Relaxed surfaces of Te3Zn4Sb2 (P-4m2)

Miller indices refer to the conventional cell with roughly a = 8.6 Å, c = 14.7 Å. A slab's termination, or an adsorbate's site, needn't be the most stable one. Unless it was free, the lattice is the bulk crystal's, which may come from another functional.

A (100) slab (16 Sb, 24 Te and 32 Zn atoms), relaxed in r2SCAN+rVV10 with the first 34 atoms held:
72
Lattice="8.6475 0 0 0 14.3443 0 0 0 29.519" pbc="T T F"
Zn 0 9.962 11.391
Sb 1.441 5.86 11.479
Sb 7.207 5.86 11.479
Zn 4.324 9.638 11.456
Zn 4.324 1.678 11.642
Te 2.268 0 11.675
Te 6.38 0 11.675
Zn 0 1.323 11.667
Te 0 2.954 13.731
Te 4.324 3.332 13.731
Zn 2.049 4.706 13.731
Zn 6.599 4.706 13.731
Te 4.324 11.012 13.731
Te 0 11.222 13.731
Zn 2.234 12.666 13.731
Zn 6.413 12.666 13.731
Te 2.268 0 15.788
Te 6.38 0 15.788
Zn 0 1.323 15.796
Zn 4.324 1.678 15.821
Sb 1.441 5.86 15.984
Sb 7.207 5.86 15.984
Zn 4.324 9.638 16.007
Zn 0 9.962 16.072
Sb 2.072 8.484 16.614
Sb 6.576 8.484 16.614
Te 0 2.641 18.055
Te 4.324 3.123 18.055
Zn 1.983 4.382 18.055
Zn 6.665 4.382 18.055
Te 4.324 11.39 18.055
Te 0 11.704 18.055
Zn 2.259 13.022 18.055
Zn 6.389 13.022 18.055
Sb 1.46 5.763 7.007
Sb 7.188 5.763 7.007
Te 2.273 14.287 6.972
Te 6.374 14.287 6.972
Zn 0 0.916 7.675
Zn 4.324 1.291 7.81
Zn 4.324 9.359 7.935
Sb 2.041 8.287 7.964
Sb 6.606 8.287 7.964
Zn 0 9.793 7.987
Zn 1.942 4.52 9.255
Zn 6.705 4.52 9.255
Zn 2.278 13.13 9.318
Zn 6.37 13.13 9.318
Te 0 2.716 9.474
Te 4.324 3.243 9.483
Te 4.324 11.457 9.46
Te 0 11.818 9.504
Sb 2.071 8.472 10.874
Sb 6.577 8.472 10.874
Sb 2.086 8.49 19.481
Sb 6.561 8.49 19.481
Zn 0 9.957 20.041
Sb 1.432 5.88 20.146
Sb 7.215 5.88 20.146
Zn 4.324 9.665 20.135
Te 2.243 0.027 20.309
Te 6.405 0.027 20.309
Zn 4.324 1.683 20.322
Zn 0 1.411 20.395
Zn 2.198 12.214 21.753
Zn 6.449 12.214 21.753
Zn 2.087 4.201 21.991
Zn 6.561 4.201 21.991
Te 4.324 10.904 22.432
Te 0 11.039 22.432
Te 0 2.805 22.633
Te 4.324 3.085 22.557

A (112) slab (24 Sb, 36 Te and 48 Zn atoms), relaxed in r2SCAN+rVV10:
108
Lattice="12.2294 0 0 0 18.8499 0 0 0 29.4663" pbc="T T F"
Te 0.296 1.904 6.842
Sb 0.828 6.388 7.158
Zn 11.733 4.236 7.489
Te 0.168 16.697 7.636
Te 0.073 12.368 7.815
Zn 11.238 0.066 8.022
Zn 11.259 14.591 8.465
Zn 10.943 10.448 8.706
Sb 2.761 4.925 8.813
Sb 11.723 8.016 9.003
Zn 1.622 2.542 9.147
Sb 9.863 4.193 9.357
Te 9.097 0.297 9.498
Te 3.078 0.372 9.6
Te 2.989 14.798 9.808
Zn 1.604 17.049 9.886
Zn 1.53 12.641 10.086
Te 9.216 14.82 10.089
Te 2.971 10.443 10.246
Zn 8.111 2.65 10.335
Zn 7.937 17.021 10.275
Sb 9.672 6.709 10.509
Te 8.988 10.608 10.455
Zn 7.74 8.353 10.937
Zn 1.285 8.562 10.864
Zn 7.811 12.841 10.918
Sb 11.879 2.828 10.972
Sb 2.292 6.165 11.245
Zn 4.431 0.286 11.761
Zn 10.622 0.694 11.841
Te 5.935 16.918 11.797
Zn 4.255 14.845 12.007
Sb 6.405 2.037 12.099
Te 12.167 17.383 12.114
Te 12.123 12.953 12.247
Zn 4.309 10.571 12.435
Zn 10.724 15.182 12.376
Te 5.864 12.792 12.526
Te 5.867 8.368 12.672
Zn 10.523 10.936 12.699
Sb 0.304 4.786 12.828
Zn 4.249 6.221 12.908
Zn 10.681 6.609 12.935
Te 12.047 8.858 13.039
Sb 8.582 0.77 13.54
Sb 5.551 4.113 13.74
Zn 7.419 17.316 13.967
Sb 3.495 0.2 14.204
Te 2.911 15.155 14.259
Zn 1.443 17.414 14.306
Zn 1.43 12.967 14.364
Te 9.032 15.265 14.434
Te 3.024 10.916 14.733
Te 8.849 10.916 14.733
Zn 7.424 13.157 14.658
Zn 7.424 8.675 14.809
Te 9.032 6.567 15.032
Zn 1.43 8.864 15.103
Zn 1.443 4.418 15.16
Te 2.911 6.677 15.207
Sb 3.495 2.781 15.262
Zn 7.419 4.516 15.499
Sb 5.551 17.718 15.727
Sb 8.582 2.212 15.927
Te 12.047 12.973 16.427
Zn 10.681 15.222 16.531
Zn 4.249 15.61 16.558
Sb 0.304 17.045 16.638
Zn 10.523 10.895 16.767
Te 5.867 13.463 16.795
Te 5.864 9.039 16.94
Zn 4.309 11.26 17.031
Zn 10.724 6.65 17.091
Te 12.123 8.878 17.219
Sb 6.405 0.944 17.367
Te 12.167 4.448 17.352
Zn 4.255 6.987 17.459
Zn 10.622 2.288 17.625
Zn 4.431 2.696 17.705
Te 5.935 4.913 17.669
Sb 2.292 15.666 18.221
Sb 11.879 0.154 18.494
Zn 7.811 8.99 18.548
Zn 7.74 13.479 18.529
Zn 1.285 13.27 18.603
Te 8.988 11.223 19.011
Sb 9.672 15.122 18.957
Zn 8.111 0.331 19.131
Zn 7.937 4.81 19.191
Te 2.971 11.388 19.22
Te 9.216 7.011 19.377
Zn 1.53 9.19 19.38
Zn 1.604 4.782 19.58
Te 2.989 7.033 19.658
Te 3.078 2.609 19.866
Te 9.097 2.684 19.968
Sb 9.863 17.639 20.109
Zn 1.622 0.439 20.319
Sb 11.723 13.815 20.463
Sb 2.761 16.906 20.653
Zn 10.943 11.384 20.761
Zn 11.259 7.241 21.001
Zn 11.238 2.915 21.444
Te 0.073 9.464 21.651
Te 0.168 5.135 21.83
Zn 11.733 17.595 21.978
Sb 0.828 15.443 22.308
Te 0.296 1.077 22.624

A (113) slab (24 Sb, 36 Te and 48 Zn atoms), relaxed in r2SCAN+rVV10 with the first 41 atoms held:
108
Lattice="12.2294 0 0 6.1147 23.2866 0 0 0 25.461" pbc="T T F"
Zn 7.723 10.468 10.788
Zn 10.621 18.323 10.907
Sb 9.746 12.094 10.981
Zn 16.942 18.685 11.034
Te 12.229 20.436 10.998
Sb 11.783 16.019 11.243
Zn 10.752 22.619 11.391
Te 6.115 20.862 11.543
Te 12.229 1.728 11.647
Zn 16.747 22.932 11.597
Te 6.115 1.493 11.832
Zn 4.517 3.575 11.882
Te 6.115 5.646 11.936
Zn 10.752 3.889 12.088
Sb 11.783 10.489 12.236
Zn 4.713 7.823 12.445
Te 12.229 6.072 12.481
Sb 9.746 14.413 12.498
Zn 10.621 8.185 12.573
Zn 7.723 16.04 12.691
Sb 6.561 9.585 12.943
Sb 14.713 13.711 13.048
Te 15.287 18.157 13.046
Zn 13.632 16.077 13.074
Te 9.172 18.261 13.179
Zn 13.707 20.291 13.211
Zn 7.712 20.416 13.565
Te 9.322 22.489 13.623
Te 15.137 22.489 13.623
Zn 1.597 1.275 13.681
Zn 7.592 1.4 14.035
Te 3.057 3.43 14.067
Te 9.172 3.534 14.199
Zn 7.517 5.614 14.172
Sb 8.598 7.98 14.198
Sb 12.675 12.106 14.303
Zn 1.609 5.651 14.554
Sb 3.631 7.278 14.747
Zn 4.506 13.506 14.673
Zn 10.827 13.868 14.801
Te 6.115 15.619 14.765
Sb 5.557 20.412 7.03
Te 12.324 1.825 7.198
Te 6.288 2.42 7.422
Te 6.169 6.662 7.733
Sb 15.35 16.46 7.676
Zn 17.241 22.821 7.715
Te 12.444 6.18 7.846
Te 12.49 10.369 7.861
Zn 11.234 3.916 8.231
Zn 4.534 0.934 8.293
Zn 4.963 4.492 8.338
Sb 5.537 15.365 8.47
Zn 11.186 8.279 8.612
Te 6.248 10.909 8.674
Sb 15.863 19.083 8.693
Zn 5.02 8.635 8.95
Sb 8.775 18.152 9.02
Zn 11.522 12.416 9.086
Sb 13.018 14.651 9.115
Zn 7.199 20.209 9.087
Zn 1.443 1.705 9.43
Zn 4.912 13.004 9.382
Zn 14.137 20.802 9.358
Te 9.014 22.738 9.372
Te 15.238 23.125 9.404
Zn 7.603 1.967 9.718
Te 2.93 3.948 9.831
Zn 7.66 6.145 9.843
Te 9.245 4.024 9.888
Zn 13.634 6.146 10.199
Te 9.207 8.254 10.27
Zn 13.582 10.412 10.291
Sb 14.745 12.787 10.433
Te 2.982 8.316 10.504
Sb 6.644 16.967 10.517
Sb 5.793 11.252 14.998
Zn 16.842 17.82 15.193
Te 12.225 16.049 15.325
Zn 10.54 18.123 15.438
Te 12.218 20.214 15.459
Te 6.074 20.018 15.553
Te 12.164 0.955 15.742
Zn 16.741 22.137 15.697
Zn 11.295 3.443 15.816
Zn 10.684 22.425 15.883
Sb 5.636 5.72 16.025
Zn 14.534 11.444 16.023
Te 5.92 1.452 16.093
Sb 4.088 9.475 16.433
Zn 8.047 11.285 16.353
Zn 8.074 15.637 16.49
Zn 3.917 3.776 16.643
Zn 14.315 15.687 16.734
Sb 12.636 5.264 16.917
Sb 8.653 8.786 16.892
Te 9.366 13.416 16.938
Zn 14.263 19.809 16.995
Te 15.595 13.504 17.147
Zn 7.625 0.068 17.193
Zn 8.071 20.022 17.193
Zn 1.84 1.17 17.548
Te 15.627 17.712 17.546
Te 9.153 17.707 17.63
Sb 6.165 7.863 17.861
Te 9.224 22.165 18.029
Te 15.485 21.868 18.059
Sb 2.173 3.551 18.467

A (100) slab (32 Sb, 48 Te and 64 Zn atoms), relaxed in r2SCAN+rVV10:
144
Lattice="8.6475 0 0 0 28.6886 0 0 0 31.575" pbc="T T F"
Te 0 2.898 6.894
Te 4.324 3.134 6.956
Te 4.324 10.797 7.122
Te 0 10.979 7.132
Zn 2.105 4.231 7.504
Zn 6.542 4.231 7.504
Zn 2.213 12.069 7.81
Zn 6.434 12.069 7.81
Sb 1.46 20.233 8.982
Sb 7.188 20.233 8.982
Te 2.25 28.645 8.982
Te 6.398 28.645 8.982
Zn 0 1.291 9.056
Te 2.264 14.332 9.131
Te 6.384 14.332 9.131
Zn 4.324 1.56 9.15
Sb 1.431 5.947 9.341
Sb 7.216 5.947 9.341
Zn 4.324 9.63 9.483
Zn 0 9.963 9.572
Zn 0 15.262 9.866
Zn 4.324 15.677 9.959
Sb 2.041 22.738 10.02
Sb 6.607 22.738 10.02
Zn 4.324 23.828 10.008
Sb 2.081 8.516 10.135
Sb 6.567 8.516 10.135
Zn 0 24.257 10.063
Zn 1.93 18.959 11.2
Zn 6.718 18.959 11.2
Te 0 2.696 11.35
Zn 2.265 27.598 11.305
Zn 6.382 27.598 11.305
Te 4.324 3.179 11.369
Zn 1.982 4.423 11.406
Zn 6.666 4.423 11.406
Te 4.324 11.429 11.522
Te 0 11.736 11.539
Te 0 17.12 11.537
Te 4.324 17.654 11.524
Te 4.324 25.901 11.54
Zn 2.26 13.037 11.571
Zn 6.387 13.037 11.571
Te 0 26.251 11.602
Sb 2.074 22.867 12.928
Sb 6.574 22.867 12.928
Sb 2.074 8.505 13.003
Sb 6.574 8.505 13.003
Sb 1.445 5.863 13.536
Sb 7.203 5.863 13.536
Zn 0 9.981 13.54
Sb 1.448 20.228 13.458
Sb 7.199 20.228 13.458
Zn 4.324 24.088 13.511
Zn 0 24.375 13.463
Zn 0 1.43 13.614
Zn 4.324 1.808 13.614
Zn 4.324 9.667 13.594
Te 2.275 0.117 13.678
Te 6.373 0.117 13.678
Te 2.272 14.452 13.759
Te 6.375 14.452 13.759
Zn 0 15.77 13.799
Zn 4.324 16.153 13.77
Te 0 3.015 15.731
Te 4.324 3.434 15.746
Zn 2.032 19.121 15.747
Zn 6.616 19.121 15.747
Zn 2.236 27.127 15.71
Zn 6.411 27.127 15.71
Zn 2.032 4.777 15.828
Zn 6.616 4.777 15.828
Te 4.324 11.118 15.801
Te 0 11.332 15.802
Te 0 17.36 15.844
Te 4.324 17.778 15.829
Te 4.324 25.463 15.774
Te 0 25.677 15.773
Zn 2.236 12.782 15.865
Zn 6.411 12.782 15.865
Te 2.272 0.108 17.816
Te 6.375 0.108 17.816
Zn 0 1.426 17.776
Zn 4.324 1.809 17.805
Te 2.275 14.461 17.897
Te 6.373 14.461 17.897
Zn 0 15.774 17.961
Zn 4.324 16.152 17.961
Sb 1.445 20.207 18.039
Sb 7.203 20.207 18.039
Zn 4.324 24.011 17.981
Zn 0 24.325 18.035
Sb 1.448 5.884 18.117
Sb 7.199 5.884 18.117
Zn 4.324 9.743 18.064
Zn 0 10.031 18.112
Sb 2.074 8.523 18.647
Sb 6.574 8.523 18.647
Sb 2.074 22.849 18.572
Sb 6.574 22.849 18.572
Te 0 2.775 20.038
Te 4.324 11.557 20.035
Te 0 11.907 19.973
Te 0 26.08 20.036
Zn 2.26 27.381 20.004
Zn 6.387 27.381 20.004
Te 4.324 3.31 20.051
Te 4.324 25.773 20.053
Te 0 17.04 20.225
Te 4.324 17.524 20.206
Zn 1.982 18.768 20.169
Zn 6.666 18.768 20.169
Zn 2.265 13.254 20.27
Zn 6.382 13.254 20.27
Zn 1.93 4.615 20.375
Zn 6.718 4.615 20.375
Sb 2.081 22.86 21.44
Sb 6.567 22.86 21.44
Zn 0 9.912 21.512
Zn 4.324 1.332 21.616
Sb 2.041 8.393 21.555
Sb 6.607 8.393 21.555
Zn 4.324 9.483 21.567
Zn 0 0.918 21.709
Zn 0 24.307 22.003
Zn 4.324 23.974 22.092
Sb 1.431 20.291 22.234
Sb 7.216 20.291 22.234
Zn 4.324 15.904 22.425
Te 2.264 28.677 22.444
Te 6.384 28.677 22.444
Zn 0 15.636 22.519
Sb 1.46 5.889 22.593
Sb 7.188 5.889 22.593
Te 2.25 14.3 22.593
Te 6.398 14.3 22.593
Zn 2.213 26.414 23.765
Zn 6.434 26.414 23.765
Zn 2.105 18.575 24.071
Zn 6.542 18.575 24.071
Te 0 25.323 24.443
Te 4.324 25.142 24.453
Te 4.324 17.478 24.619
Te 0 17.242 24.681
